Relaxed crystal structures

LiAg2In (Fm-3m), relaxed in PBE:
{"group": "Fm-3m", "cell": {"a": 6.643}, "sites": [["Li", "4a", 0, 0, 0], ["Ag", "8c", 0.25, 0.25, 0.25], ["In", "4b", 0.5, 0.5, 0.5]]}

Li2MgSn (Fm-3m), relaxed in PBE:
{"group": "Fm-3m", "cell": {"a": 6.686}, "sites": [["Sn", "4a", 0, 0, 0], ["Mg", "4b", 0.5, 0.5, 0.5], ["Li", "8c", 0.25, 0.25, 0.25]]}

Li2MgGe (F-43m), relaxed in PBE:
{"group": "F-43m", "cell": {"a": 6.449}, "sites": [["Ge", "4a", 0, 0, 0], ["Li", "4b", 0.5, 0.5, 0.5], ["Mg", "4c", 0.25, 0.25, 0.25], ["Li", "4d", 0.75, 0.75, 0.75]]}

Li3Ga (Fm-3m), relaxed in PBE:
{"group": "Fm-3m", "cell": {"a": 6.356}, "sites": [["Ga", "4a", 0, 0, 0], ["Li", "4b", 0.5, 0.5, 0.5], ["Li", "8c", 0.25, 0.25, 0.25]]}

Li2ScAl (Fm-3m), relaxed in PBE:
{"group": "Fm-3m", "cell": {"a": 6.467}, "sites": [["Al", "4a", 0, 0, 0], ["Sc", "4b", 0.5, 0.5, 0.5], ["Li", "8c", 0.25, 0.25, 0.25]]}

LiMg2Si (Fm-3m), relaxed in PBE:
{"group": "Fm-3m", "cell": {"a": 6.619}, "sites": [["Si", "4a", 0, 0, 0], ["Li", "4b", 0.5, 0.5, 0.5], ["Mg", "8c", 0.25, 0.25, 0.25]]}
